Relaxed structures: Fm-3m LiCl(100) on I4/mmm SrO2(001)

1 cell of LiCl(100) on 1 of SrO2(001), with [01-1] along [100]; the film is strained by −1.7% and −1.7% in the plane and +1.4% along its normal. The learned potential PET-MAD placed the film on the substrate, for up to three pairs of terminations. DFT then relaxed up to 6 Å on each side of the interface, with the rest of the substrate held and the rest of the film rigid, and the same atoms of each slab alone.

The interface (8 Cl, 8 Li, 12 O and 6 Sr atoms), relaxed in r2SCAN+rVV10:
34
Lattice="3.5317 0 0 0 3.5317 0 0 0 51.84" pbc="T T F"
O 3.528 3.525 6.728
Sr 1.762 1.759 7.527
O 3.528 3.525 8.236
O 1.756 1.771 10.08
Sr 3.527 0.001 10.831
O 1.766 1.766 11.572
O 0 0 13.394
Sr 1.766 1.766 14.143
O 0 0 14.892
O 1.766 1.766 16.714
Sr 0 0 17.463
O 1.766 1.766 18.212
O 0 0 20.034
Sr 1.768 1.762 20.777
O 0.007 3.526 21.525
O 1.763 1.77 23.374
Sr 0 0.002 24.099
O 1.772 1.767 24.868
Li 1.758 1.771 26.993
Cl 3.527 0.004 27.097
Cl 1.759 1.768 29.63
Li 3.524 0.006 29.673
Cl 3.524 0.005 32.203
Li 1.758 1.771 32.203
Li 3.524 0.005 34.779
Cl 1.758 1.771 34.779
Cl 3.524 0.005 37.357
Li 1.758 1.771 37.357
Li 3.524 0.005 39.934
Cl 1.758 1.771 39.934
Cl 3.524 0.003 42.482
Li 1.765 1.775 42.549
Li 3.526 0.006 44.93
Cl 1.761 1.768 45.112

The strained slab of Fm-3m LiCl(100) alone (8 Cl and 8 Li atoms), relaxed in r2SCAN+rVV10:
16
Lattice="3.5317 0 0 0 3.5317 0 0 0 32" pbc="T T F"
Cl 3.525 0.006 6.951
Li 1.755 1.774 7.141
Li 3.524 0.006 9.499
Cl 1.759 1.768 9.581
Cl 3.524 0.005 12.139
Li 1.758 1.771 12.139
Li 3.524 0.005 14.716
Cl 1.758 1.771 14.716
Cl 3.524 0.005 17.294
Li 1.758 1.771 17.294
Li 3.524 0.005 19.871
Cl 1.758 1.771 19.871
Cl 3.524 0.003 22.419
Li 1.765 1.775 22.486
Li 3.526 0.006 24.867
Cl 1.761 1.768 25.049
